Relaxed structures from a DFT study of these cases:
- a 2-atom Pd cluster on Co(0001)
- a single Pd adatom on Co(0001)
- a 3-atom Pd cluster on Co(0001)
- a 4-atom Pd cluster on Co(0001)
- a 5-atom Pd cluster on Co(0001)
- a 6-atom Pd cluster on Co(0001)

They can include metastable forms and reference structures, such as a clean host or a free molecule. Learned potentials proposed many of the starting structures, and made any amorphous part.

A slab (Co64Pd4, net moment 119.5 μB), relaxed in r2SCAN+rVV10 with the first 32 atoms held:
68
Lattice="9.8556 0 0 4.9278 8.5352 0 0 0 24.5" pbc="T T F"
Co 0 0 2
Co 2.464 0 2
Co 4.928 0 2
Co 7.392 0 2
Co 1.232 2.134 2
Co 3.695 2.134 2
Co 6.16 2.134 2
Co 8.623 2.134 2
Co 2.464 4.268 2
Co 4.928 4.268 2
Co 7.392 4.268 2
Co 9.855 4.268 2
Co 3.695 6.402 2
Co 6.16 6.402 2
Co 8.623 6.402 2
Co 11.087 6.402 2
Co 2.464 1.422 4.003
Co 4.928 1.422 4.003
Co 7.392 1.422 4.003
Co 9.855 1.422 4.003
Co 3.695 3.556 4.003
Co 6.16 3.556 4.003
Co 8.623 3.556 4.003
Co 11.087 3.556 4.003
Co 4.928 5.691 4.003
Co 7.392 5.691 4.003
Co 9.855 5.691 4.003
Co 12.32 5.691 4.003
Co 6.16 7.824 4.003
Co 8.623 7.824 4.003
Co 11.087 7.824 4.003
Co 13.552 7.824 4.003
Co 0.008 0.001 6.07
Co 2.464 0.001 6.104
Co 4.92 0.001 6.07
Co 7.392 0.009 6.066
Co 1.236 2.139 6.068
Co 3.692 2.139 6.068
Co 6.166 2.134 6.076
Co 8.618 2.134 6.076
Co 2.464 4.264 6.08
Co 4.928 4.263 6.062
Co 7.392 4.275 6.065
Co 9.855 4.264 6.062
Co 6.16 6.417 6.071
Co 8.624 6.417 6.071
Co 11.093 6.397 6.053
Co 13.546 6.397 6.053
Co 2.464 1.429 8.011
Co 4.912 1.45 8.007
Co 9.872 1.45 8.007
Co 3.702 3.567 8.016
Co 6.165 3.556 8.001
Co 8.619 3.556 8.001
Co 11.081 3.567 8.016
Co 4.964 5.671 7.99
Co 7.392 5.696 7.99
Co 9.819 5.671 7.99
Co 12.32 5.665 8.038
Co 11.093 7.839 7.987
Co 13.546 7.839 7.988
Co 7.392 1.439 8.133
Co 6.148 7.827 8.059
Co 8.635 7.827 8.059
Pd 3.819 6.411 10.028
Pd 10.965 6.411 10.028
Pd 6.022 0.571 10.06
Pd 8.761 0.572 10.06

A slab (Co64Pd4, net moment 118.5 μB), relaxed in r2SCAN+rVV10 with the first 32 atoms held:
68
Lattice="9.8556 0 0 4.9278 8.5352 0 0 0 24.5" pbc="T T F"
Co 0 0 2
Co 2.464 0 2
Co 4.928 0 2
Co 7.392 0 2
Co 1.232 2.134 2
Co 3.695 2.134 2
Co 6.16 2.134 2
Co 8.623 2.134 2
Co 2.464 4.268 2
Co 4.928 4.268 2
Co 7.392 4.268 2
Co 9.855 4.268 2
Co 3.695 6.402 2
Co 6.16 6.402 2
Co 8.623 6.402 2
Co 11.087 6.402 2
Co 2.464 1.422 4.003
Co 4.928 1.422 4.003
Co 7.392 1.422 4.003
Co 9.855 1.422 4.003
Co 3.695 3.556 4.003
Co 6.16 3.556 4.003
Co 8.623 3.556 4.003
Co 11.087 3.556 4.003
Co 4.928 5.691 4.003
Co 7.392 5.691 4.003
Co 9.855 5.691 4.003
Co 12.32 5.691 4.003
Co 6.16 7.824 4.003
Co 8.623 7.824 4.003
Co 11.087 7.824 4.003
Co 13.552 7.824 4.003
Co 3.693 2.136 6.047
Co 8.627 2.136 6.047
Co 11.088 6.398 6.047
Co 1.232 2.133 6.078
Co 6.16 2.139 6.059
Co 2.465 4.268 6.078
Co 4.93 4.28 6.072
Co 7.39 4.28 6.072
Co 9.855 4.268 6.078
Co 3.707 6.398 6.072
Co 6.16 6.402 6.104
Co 8.613 6.397 6.072
Co 4.937 8.528 6.072
Co 7.383 8.528 6.072
Co 9.851 8.533 6.059
Co 12.325 8.533 6.059
Co 2.511 1.403 8.002
Co 4.938 1.417 7.972
Co 7.382 1.417 7.972
Co 9.809 1.403 8.002
Co 3.737 3.526 8.002
Co 8.583 3.526 8.002
Co 6.16 3.556 7.994
Co 4.915 5.683 8.046
Co 7.405 5.683 8.046
Co 9.862 5.741 8.002
Co 12.314 5.741 8.002
Co 6.16 7.839 8.046
Co 8.624 7.824 7.994
Co 11.088 7.836 7.972
Co 13.551 7.824 7.994
Co 11.088 3.556 8.06
Pd 1.232 1.944 10.001
Pd 2.63 4.363 10.001
Pd 9.691 4.363 10.001
Pd 11.088 3.557 12.04

A slab (Co64Pd5, net moment 112.6 μB), relaxed in RPBE with the first 32 atoms held:
69
Lattice="10.0624 0 0 5.0312 8.7143 0 0 0 25.014" pbc="T T F"
Co 0 0 2.042
Co 2.516 0 2.042
Co 5.031 0 2.042
Co 7.547 0 2.042
Co 1.258 2.179 2.042
Co 3.773 2.179 2.042
Co 6.289 2.179 2.042
Co 8.804 2.179 2.042
Co 2.516 4.357 2.042
Co 5.031 4.357 2.042
Co 7.547 4.357 2.042
Co 10.062 4.357 2.042
Co 3.773 6.536 2.042
Co 6.289 6.536 2.042
Co 8.804 6.536 2.042
Co 11.32 6.536 2.042
Co 2.516 1.452 4.087
Co 5.031 1.452 4.087
Co 7.547 1.452 4.087
Co 10.062 1.452 4.087
Co 3.773 3.631 4.087
Co 6.289 3.631 4.087
Co 8.804 3.631 4.087
Co 11.32 3.631 4.087
Co 5.031 5.81 4.087
Co 7.547 5.81 4.087
Co 10.062 5.81 4.087
Co 12.578 5.81 4.087
Co 6.289 7.988 4.087
Co 8.804 7.988 4.087
Co 11.32 7.988 4.087
Co 13.836 7.988 4.087
Co 5.033 0.003 6.163
Co 3.773 2.179 6.151
Co 6.288 2.177 6.161
Co 8.805 2.179 6.151
Co 11.315 2.187 6.162
Co 5.033 4.364 6.168
Co 7.551 4.365 6.156
Co 10.065 4.357 6.181
Co 12.568 4.359 6.163
Co 3.783 6.528 6.175
Co 6.29 6.536 6.209
Co 8.802 6.53 6.159
Co 11.321 6.536 6.153
Co 5.043 8.711 6.175
Co 7.543 8.71 6.168
Co 12.582 8.713 6.165
Co 2.527 1.442 8.122
Co 7.544 1.448 8.13
Co 10.028 1.428 8.142
Co 3.787 3.626 8.124
Co 6.318 3.632 8.135
Co 8.771 3.607 8.139
Co 10.067 5.85 8.144
Co 12.582 5.852 8.143
Co 8.819 7.965 8.139
Co 11.322 7.993 8.13
Co 13.841 7.985 8.13
Co 5.034 1.454 8.189
Co 11.319 3.631 8.214
Co 5.03 5.795 8.193
Co 7.563 5.802 8.167
Co 6.301 7.997 8.193
Pd 3.64 0.653 10.25
Pd 1.24 2.014 10.246
Pd 5.039 3.075 10.249
Pd 9.898 4.441 10.235
Pd 2.645 4.453 10.247

A slab (Co64Pd5, net moment 112.5 μB), relaxed in RPBE with the first 32 atoms held:
69
Lattice="10.0624 0 0 5.0312 8.7143 0 0 0 25.014" pbc="T T F"
Co 0 0 2.042
Co 2.516 0 2.042
Co 5.031 0 2.042
Co 7.547 0 2.042
Co 1.258 2.179 2.042
Co 3.773 2.179 2.042
Co 6.289 2.179 2.042
Co 8.804 2.179 2.042
Co 2.516 4.357 2.042
Co 5.031 4.357 2.042
Co 7.547 4.357 2.042
Co 10.062 4.357 2.042
Co 3.773 6.536 2.042
Co 6.289 6.536 2.042
Co 8.804 6.536 2.042
Co 11.32 6.536 2.042
Co 2.516 1.452 4.087
Co 5.031 1.452 4.087
Co 7.547 1.452 4.087
Co 10.062 1.452 4.087
Co 3.773 3.631 4.087
Co 6.289 3.631 4.087
Co 8.804 3.631 4.087
Co 11.32 3.631 4.087
Co 5.031 5.81 4.087
Co 7.547 5.81 4.087
Co 10.062 5.81 4.087
Co 12.578 5.81 4.087
Co 6.289 7.988 4.087
Co 8.804 7.988 4.087
Co 11.32 7.988 4.087
Co 13.836 7.988 4.087
Co 10.06 8.713 6.125
Co 0 0.001 6.162
Co 2.52 0.006 6.152
Co 7.552 0.006 6.16
Co 3.771 2.188 6.154
Co 6.297 2.18 6.16
Co 8.803 2.178 6.195
Co 11.319 2.179 6.181
Co 2.521 4.36 6.167
Co 5.03 4.364 6.194
Co 7.547 4.356 6.162
Co 10.062 4.356 6.181
Co 3.779 6.531 6.195
Co 6.283 6.532 6.161
Co 8.812 6.536 6.152
Co 11.327 6.529 6.154
Co 5.025 1.422 8.095
Co 2.521 1.452 8.144
Co 11.319 3.63 8.146
Co 7.574 5.827 8.116
Co 10.065 5.814 8.144
Co 6.317 8.003 8.116
Co 8.804 7.988 8.118
Co 11.291 7.998 8.095
Co 7.532 1.444 8.175
Co 10.064 1.446 8.159
Co 3.753 3.604 8.188
Co 6.306 3.612 8.172
Co 8.8 3.636 8.159
Co 12.544 5.805 8.188
Co 13.828 8.012 8.173
Co 5.065 5.829 8.268
Pd 5.107 2.683 10.245
Pd 12.423 7.439 10.246
Pd 3.699 5.04 10.321
Pd 6.554 5.076 10.291
Pd 5.158 7.495 10.291

A slab (Co64Pd5, net moment 112.4 μB), relaxed in RPBE with the first 32 atoms held:
69
Lattice="10.0624 0 0 5.0312 8.7143 0 0 0 25.014" pbc="T T F"
Co 0 0 2.042
Co 2.516 0 2.042
Co 5.031 0 2.042
Co 7.547 0 2.042
Co 1.258 2.179 2.042
Co 3.773 2.179 2.042
Co 6.289 2.179 2.042
Co 8.804 2.179 2.042
Co 2.516 4.357 2.042
Co 5.031 4.357 2.042
Co 7.547 4.357 2.042
Co 10.062 4.357 2.042
Co 3.773 6.536 2.042
Co 6.289 6.536 2.042
Co 8.804 6.536 2.042
Co 11.32 6.536 2.042
Co 2.516 1.452 4.087
Co 5.031 1.452 4.087
Co 7.547 1.452 4.087
Co 10.062 1.452 4.087
Co 3.773 3.631 4.087
Co 6.289 3.631 4.087
Co 8.804 3.631 4.087
Co 11.32 3.631 4.087
Co 5.031 5.81 4.087
Co 7.547 5.81 4.087
Co 10.062 5.81 4.087
Co 12.578 5.81 4.087
Co 6.289 7.988 4.087
Co 8.804 7.988 4.087
Co 11.32 7.988 4.087
Co 13.836 7.988 4.087
Co 5.032 0.004 6.169
Co 10.063 0.006 6.178
Co 1.256 2.175 6.165
Co 3.773 2.192 6.168
Co 6.29 2.192 6.168
Co 8.808 2.176 6.165
Co 2.521 4.358 6.17
Co 5.032 4.356 6.197
Co 7.542 4.358 6.17
Co 10.063 4.358 6.167
Co 3.78 6.541 6.162
Co 6.283 6.541 6.162
Co 8.81 6.534 6.17
Co 11.316 6.534 6.17
Co 7.545 8.709 6.159
Co 12.581 8.709 6.159
Co 2.558 1.423 8.123
Co 7.505 1.424 8.123
Co 5.031 1.457 8.128
Co 8.789 3.653 8.14
Co 11.336 3.652 8.141
Co 5.031 5.819 8.138
Co 7.519 5.842 8.134
Co 12.605 5.842 8.134
Co 6.294 7.999 8.145
Co 8.806 7.985 8.141
Co 11.319 7.985 8.141
Co 13.831 7.999 8.145
Co 10.062 1.432 8.194
Co 3.762 3.632 8.18
Co 6.301 3.632 8.18
Co 10.063 5.815 8.205
Pd 1.378 2.22 10.22
Pd 8.684 2.222 10.22
Pd 8.683 5.015 10.254
Pd 11.442 5.013 10.254
Pd 10.062 3.597 12.125

A slab (Co64Pd5, net moment 119.9 μB), relaxed in r2SCAN+rVV10 with the first 32 atoms held:
69
Lattice="9.8556 0 0 4.9278 8.5352 0 0 0 24.5" pbc="T T F"
Co 0 0 2
Co 2.464 0 2
Co 4.928 0 2
Co 7.392 0 2
Co 1.232 2.134 2
Co 3.695 2.134 2
Co 6.16 2.134 2
Co 8.623 2.134 2
Co 2.464 4.268 2
Co 4.928 4.268 2
Co 7.392 4.268 2
Co 9.855 4.268 2
Co 3.695 6.402 2
Co 6.16 6.402 2
Co 8.623 6.402 2
Co 11.087 6.402 2
Co 2.464 1.422 4.003
Co 4.928 1.422 4.003
Co 7.392 1.422 4.003
Co 9.855 1.422 4.003
Co 3.695 3.556 4.003
Co 6.16 3.556 4.003
Co 8.623 3.556 4.003
Co 11.087 3.556 4.003
Co 4.928 5.691 4.003
Co 7.392 5.691 4.003
Co 9.855 5.691 4.003
Co 12.32 5.691 4.003
Co 6.16 7.824 4.003
Co 8.623 7.824 4.003
Co 11.087 7.824 4.003
Co 13.552 7.824 4.003
Co 4.93 0.005 6.069
Co 3.698 2.132 6.061
Co 6.156 2.13 6.07
Co 8.621 2.132 6.053
Co 11.079 2.143 6.058
Co 4.931 4.275 6.072
Co 7.396 4.277 6.066
Co 9.853 4.27 6.078
Co 12.308 4.271 6.058
Co 3.711 6.393 6.077
Co 6.161 6.401 6.119
Co 8.617 6.394 6.065
Co 11.089 6.406 6.052
Co 4.943 8.527 6.077
Co 7.387 8.529 6.071
Co 12.328 8.531 6.06
Co 2.476 1.426 7.984
Co 7.383 1.416 7.99
Co 9.819 1.397 8.006
Co 3.699 3.543 7.984
Co 8.59 3.524 8.006
Co 6.189 3.554 8.006
Co 7.408 5.681 8.049
Co 9.867 5.739 8.003
Co 12.324 5.737 8.005
Co 8.64 7.8 8.005
Co 11.089 7.836 7.99
Co 13.557 7.822 7.992
Co 4.934 1.419 8.126
Co 11.085 3.559 8.055
Co 4.928 5.677 8.073
Co 6.171 7.83 8.072
Pd 9.683 4.38 10.038
Pd 3.509 0.649 10.059
Pd 1.185 2.002 10.055
Pd 4.885 3.032 10.06
Pd 2.561 4.38 10.055

A slab (Co64Pd5, net moment 119.2 μB), relaxed in r2SCAN+rVV10 with the first 32 atoms held:
69
Lattice="9.8556 0 0 4.9278 8.5352 0 0 0 24.5" pbc="T T F"
Co 0 0 2
Co 2.464 0 2
Co 4.928 0 2
Co 7.392 0 2
Co 1.232 2.134 2
Co 3.695 2.134 2
Co 6.16 2.134 2
Co 8.623 2.134 2
Co 2.464 4.268 2
Co 4.928 4.268 2
Co 7.392 4.268 2
Co 9.855 4.268 2
Co 3.695 6.402 2
Co 6.16 6.402 2
Co 8.623 6.402 2
Co 11.087 6.402 2
Co 2.464 1.422 4.003
Co 4.928 1.422 4.003
Co 7.392 1.422 4.003
Co 9.855 1.422 4.003
Co 3.695 3.556 4.003
Co 6.16 3.556 4.003
Co 8.623 3.556 4.003
Co 11.087 3.556 4.003
Co 4.928 5.691 4.003
Co 7.392 5.691 4.003
Co 9.855 5.691 4.003
Co 12.32 5.691 4.003
Co 6.16 7.824 4.003
Co 8.623 7.824 4.003
Co 11.087 7.824 4.003
Co 13.552 7.824 4.003
Co 4.928 0.009 6.062
Co 8.627 2.132 6.054
Co 11.084 2.132 6.054
Co 3.699 2.152 6.059
Co 6.157 2.152 6.058
Co 2.469 4.272 6.069
Co 4.928 4.271 6.1
Co 7.387 4.272 6.069
Co 9.856 4.277 6.08
Co 3.703 6.408 6.067
Co 6.153 6.408 6.067
Co 8.632 6.397 6.08
Co 11.08 6.397 6.079
Co 4.928 8.531 6.076
Co 7.392 8.528 6.053
Co 12.32 8.528 6.053
Co 2.508 1.398 7.969
Co 4.928 1.43 7.983
Co 7.348 1.398 7.969
Co 9.856 1.397 8.031
Co 3.682 3.56 8.046
Co 6.174 3.56 8.046
Co 8.615 3.568 7.999
Co 11.096 3.568 7.999
Co 4.928 5.701 8.014
Co 7.362 5.731 8.011
Co 12.349 5.73 8.011
Co 6.17 7.846 8.017
Co 8.63 7.821 8
Co 11.082 7.821 7.999
Co 13.541 7.846 8.017
Co 9.856 5.718 8.155
Pd 1.353 2.107 10.022
Pd 8.503 2.107 10.022
Pd 8.486 4.836 10.061
Pd 11.226 4.836 10.061
Pd 9.856 3.464 11.874

A slab (Co64Pd6, net moment 113.3 μB), relaxed in RPBE with the first 32 atoms held:
70
Lattice="10.0624 0 0 5.0312 8.7143 0 0 0 25.014" pbc="T T F"
Co 0 0 2.042
Co 2.516 0 2.042
Co 5.031 0 2.042
Co 7.547 0 2.042
Co 1.258 2.179 2.042
Co 3.773 2.179 2.042
Co 6.289 2.179 2.042
Co 8.804 2.179 2.042
Co 2.516 4.357 2.042
Co 5.031 4.357 2.042
Co 7.547 4.357 2.042
Co 10.062 4.357 2.042
Co 3.773 6.536 2.042
Co 6.289 6.536 2.042
Co 8.804 6.536 2.042
Co 11.32 6.536 2.042
Co 2.516 1.452 4.087
Co 5.031 1.452 4.087
Co 7.547 1.452 4.087
Co 10.062 1.452 4.087
Co 3.773 3.631 4.087
Co 6.289 3.631 4.087
Co 8.804 3.631 4.087
Co 11.32 3.631 4.087
Co 5.031 5.81 4.087
Co 7.547 5.81 4.087
Co 10.062 5.81 4.087
Co 12.578 5.81 4.087
Co 6.289 7.988 4.087
Co 8.804 7.988 4.087
Co 11.32 7.988 4.087
Co 13.836 7.988 4.087
Co 1.264 2.182 6.143
Co 6.284 2.181 6.143
Co 8.805 2.179 6.144
Co 7.543 4.361 6.143
Co 10.068 4.361 6.143
Co 5.033 8.709 6.143
Co 12.578 8.709 6.143
Co 3.774 2.184 6.179
Co 2.524 4.362 6.196
Co 5.024 4.362 6.196
Co 3.774 6.527 6.196
Co 6.286 6.534 6.179
Co 11.325 6.534 6.179
Co 8.806 6.553 6.185
Co 7.562 8.706 6.185
Co 10.049 8.706 6.184
Co 2.47 1.435 8.14
Co 5.078 1.436 8.14
Co 7.553 1.456 8.1
Co 10.057 1.456 8.1
Co 6.328 3.609 8.134
Co 8.805 3.625 8.1
Co 11.283 3.609 8.134
Co 7.586 5.779 8.141
Co 10.025 5.779 8.141
Co 6.282 8.037 8.14
Co 11.329 8.037 8.141
Co 13.837 8.033 8.134
Co 3.774 3.602 8.228
Co 5.058 5.825 8.228
Co 12.553 5.825 8.228
Co 8.805 7.989 8.279
Pd 3.774 1.852 10.242
Pd 6.573 6.7 10.242
Pd 11.038 6.699 10.242
Pd 5.194 4.265 10.295
Pd 12.417 4.264 10.295
Pd 13.837 6.724 10.295

A slab (Co64Pd6, net moment 113.5 μB), relaxed in RPBE with the first 32 atoms held:
70
Lattice="10.0624 0 0 5.0312 8.7143 0 0 0 25.014" pbc="T T F"
Co 0 0 2.042
Co 2.516 0 2.042
Co 5.031 0 2.042
Co 7.547 0 2.042
Co 1.258 2.179 2.042
Co 3.773 2.179 2.042
Co 6.289 2.179 2.042
Co 8.804 2.179 2.042
Co 2.516 4.357 2.042
Co 5.031 4.357 2.042
Co 7.547 4.357 2.042
Co 10.062 4.357 2.042
Co 3.773 6.536 2.042
Co 6.289 6.536 2.042
Co 8.804 6.536 2.042
Co 11.32 6.536 2.042
Co 2.516 1.452 4.087
Co 5.031 1.452 4.087
Co 7.547 1.452 4.087
Co 10.062 1.452 4.087
Co 3.773 3.631 4.087
Co 6.289 3.631 4.087
Co 8.804 3.631 4.087
Co 11.32 3.631 4.087
Co 5.031 5.81 4.087
Co 7.547 5.81 4.087
Co 10.062 5.81 4.087
Co 12.578 5.81 4.087
Co 6.289 7.988 4.087
Co 8.804 7.988 4.087
Co 11.32 7.988 4.087
Co 13.836 7.988 4.087
Co 3.787 2.171 6.127
Co 11.308 2.171 6.127
Co 12.578 4.373 6.125
Co 5.033 0 6.177
Co 7.547 0 6.18
Co 10.061 0 6.177
Co 6.291 2.176 6.176
Co 8.803 2.177 6.176
Co 5.045 4.366 6.156
Co 7.547 4.368 6.198
Co 10.049 4.366 6.156
Co 6.298 6.531 6.2
Co 8.796 6.531 6.201
Co 11.321 6.538 6.176
Co 13.835 6.538 6.177
Co 7.547 8.698 6.159
Co 2.516 1.495 8.072
Co 7.547 1.451 8.15
Co 3.736 3.611 8.069
Co 11.356 3.611 8.068
Co 11.322 7.989 8.149
Co 13.835 7.989 8.149
Co 5.016 1.463 8.167
Co 10.078 1.462 8.167
Co 6.283 3.586 8.173
Co 8.812 3.586 8.174
Co 4.989 5.825 8.177
Co 10.104 5.826 8.177
Co 12.578 5.793 8.164
Co 6.253 8.014 8.177
Co 8.841 8.015 8.178
Co 7.547 5.809 8.288
Pd 2.514 0.256 10.214
Pd 4.808 4.221 10.213
Pd 10.287 4.223 10.214
Pd 7.547 4.16 10.319
Pd 6.122 6.626 10.321
Pd 8.97 6.627 10.321

A slab (Co64Pd6, net moment 112.7 μB), relaxed in RPBE with the first 32 atoms held:
70
Lattice="10.0624 0 0 5.0312 8.7143 0 0 0 25.014" pbc="T T F"
Co 0 0 2.042
Co 2.516 0 2.042
Co 5.031 0 2.042
Co 7.547 0 2.042
Co 1.258 2.179 2.042
Co 3.773 2.179 2.042
Co 6.289 2.179 2.042
Co 8.804 2.179 2.042
Co 2.516 4.357 2.042
Co 5.031 4.357 2.042
Co 7.547 4.357 2.042
Co 10.062 4.357 2.042
Co 3.773 6.536 2.042
Co 6.289 6.536 2.042
Co 8.804 6.536 2.042
Co 11.32 6.536 2.042
Co 2.516 1.452 4.087
Co 5.031 1.452 4.087
Co 7.547 1.452 4.087
Co 10.062 1.452 4.087
Co 3.773 3.631 4.087
Co 6.289 3.631 4.087
Co 8.804 3.631 4.087
Co 11.32 3.631 4.087
Co 5.031 5.81 4.087
Co 7.547 5.81 4.087
Co 10.062 5.81 4.087
Co 12.578 5.81 4.087
Co 6.289 7.988 4.087
Co 8.804 7.988 4.087
Co 11.32 7.988 4.087
Co 13.836 7.988 4.087
Co 3.772 2.179 6.146
Co 6.289 6.538 6.147
Co 0.008 0.008 6.157
Co 5.023 0.004 6.165
Co 7.552 0.005 6.169
Co 1.256 2.17 6.157
Co 6.302 2.171 6.17
Co 8.807 2.178 6.207
Co 5.037 4.355 6.162
Co 7.561 4.352 6.171
Co 10.061 4.351 6.167
Co 12.58 4.362 6.164
Co 8.799 6.542 6.166
Co 11.32 6.536 6.159
Co 13.833 6.533 6.164
Co 7.552 8.712 6.179
Co 2.523 1.493 8.141
Co 5.035 1.508 8.133
Co 3.774 3.637 8.131
Co 6.296 3.628 8.129
Co 11.338 3.595 8.135
Co 5.028 5.807 8.13
Co 7.501 5.782 8.136
Co 10.07 5.787 8.129
Co 6.259 7.963 8.141
Co 11.339 7.992 8.129
Co 13.877 7.991 8.136
Co 7.548 1.438 8.19
Co 10.081 1.443 8.169
Co 8.816 3.639 8.189
Co 12.579 5.811 8.198
Co 8.81 7.985 8.213
Pd 2.367 0.09 10.234
Pd 5.163 0.093 10.248
Pd 8.801 6.38 10.248
Pd 11.197 5.014 10.255
Pd 12.57 7.411 10.253
Pd 10.679 6.909 12.148

A slab (Co64Pd6, net moment 120.3 μB), relaxed in r2SCAN+rVV10 with the first 32 atoms held:
70
Lattice="9.8556 0 0 4.9278 8.5352 0 0 0 24.5" pbc="T T F"
Co 0 0 2
Co 2.464 0 2
Co 4.928 0 2
Co 7.392 0 2
Co 1.232 2.134 2
Co 3.695 2.134 2
Co 6.16 2.134 2
Co 8.623 2.134 2
Co 2.464 4.268 2
Co 4.928 4.268 2
Co 7.392 4.268 2
Co 9.855 4.268 2
Co 3.695 6.402 2
Co 6.16 6.402 2
Co 8.623 6.402 2
Co 11.087 6.402 2
Co 2.464 1.422 4.003
Co 4.928 1.422 4.003
Co 7.392 1.422 4.003
Co 9.855 1.422 4.003
Co 3.695 3.556 4.003
Co 6.16 3.556 4.003
Co 8.623 3.556 4.003
Co 11.087 3.556 4.003
Co 4.928 5.691 4.003
Co 7.392 5.691 4.003
Co 9.855 5.691 4.003
Co 12.32 5.691 4.003
Co 6.16 7.824 4.003
Co 8.623 7.824 4.003
Co 11.087 7.824 4.003
Co 13.552 7.824 4.003
Co 1.236 2.136 6.038
Co 6.156 2.136 6.039
Co 8.624 2.134 6.05
Co 7.388 4.27 6.039
Co 9.859 4.27 6.039
Co 4.928 8.531 6.039
Co 12.32 8.531 6.039
Co 3.696 2.145 6.06
Co 2.469 4.271 6.099
Co 4.923 4.271 6.099
Co 3.696 6.395 6.099
Co 6.15 6.396 6.06
Co 8.624 6.43 6.098
Co 11.098 6.396 6.061
Co 7.416 8.521 6.098
Co 9.832 8.521 6.098
Co 2.415 1.397 7.983
Co 4.977 1.397 7.983
Co 7.397 1.426 7.962
Co 9.851 1.426 7.962
Co 6.194 3.536 8.011
Co 11.053 3.536 8.011
Co 8.624 3.55 7.962
Co 7.438 5.66 7.983
Co 9.81 5.66 7.983
Co 6.157 7.879 7.983
Co 11.091 7.879 7.983
Co 13.552 7.864 8.011
Co 3.696 3.533 8.084
Co 4.948 5.702 8.084
Co 12.3 5.702 8.084
Co 8.624 7.824 8.423
Pd 3.696 1.788 10.02
Pd 6.459 6.574 10.02
Pd 10.789 6.574 10.02
Pd 5.081 4.179 10.113
Pd 12.167 4.179 10.113
Pd 13.552 6.578 10.113

A slab (Co64Pd6, net moment 119.6 μB), relaxed in r2SCAN+rVV10 with the first 32 atoms held:
70
Lattice="9.8556 0 0 4.9278 8.5352 0 0 0 24.5" pbc="T T F"
Co 0 0 2
Co 2.464 0 2
Co 4.928 0 2
Co 7.392 0 2
Co 1.232 2.134 2
Co 3.695 2.134 2
Co 6.16 2.134 2
Co 8.623 2.134 2
Co 2.464 4.268 2
Co 4.928 4.268 2
Co 7.392 4.268 2
Co 9.855 4.268 2
Co 3.695 6.402 2
Co 6.16 6.402 2
Co 8.623 6.402 2
Co 11.087 6.402 2
Co 2.464 1.422 4.003
Co 4.928 1.422 4.003
Co 7.392 1.422 4.003
Co 9.855 1.422 4.003
Co 3.695 3.556 4.003
Co 6.16 3.556 4.003
Co 8.623 3.556 4.003
Co 11.087 3.556 4.003
Co 4.928 5.691 4.003
Co 7.392 5.691 4.003
Co 9.855 5.691 4.003
Co 12.32 5.691 4.003
Co 6.16 7.824 4.003
Co 8.623 7.824 4.003
Co 11.087 7.824 4.003
Co 13.552 7.824 4.003
Co 3.695 2.139 6.043
Co 6.156 6.399 6.043
Co 0.007 0.01 6.063
Co 2.465 0 6.073
Co 4.92 0.003 6.061
Co 7.397 0.004 6.07
Co 1.227 2.123 6.064
Co 6.178 2.126 6.067
Co 8.627 2.132 6.115
Co 4.937 4.262 6.058
Co 7.408 4.256 6.067
Co 9.855 4.261 6.07
Co 12.319 4.277 6.073
Co 8.617 6.407 6.062
Co 11.09 6.4 6.074
Co 13.544 6.398 6.073
Co 9.874 1.412 8.05
Co 2.482 1.464 8.002
Co 4.929 1.476 7.986
Co 11.107 3.515 8.008
Co 3.695 3.568 7.988
Co 6.165 3.553 7.987
Co 4.918 5.686 7.987
Co 7.346 5.662 7.987
Co 9.864 5.677 7.994
Co 6.132 7.787 7.999
Co 11.102 7.824 7.994
Co 13.598 7.829 8.007
Co 7.391 1.408 8.059
Co 8.636 3.564 8.059
Co 12.338 5.681 8.147
Co 8.626 7.822 8.056
Pd 2.293 0.091 10.036
Pd 5.016 0.118 10.052
Pd 10.916 4.919 10.067
Pd 8.568 6.264 10.053
Pd 12.288 7.299 10.066
Pd 10.422 6.788 11.894
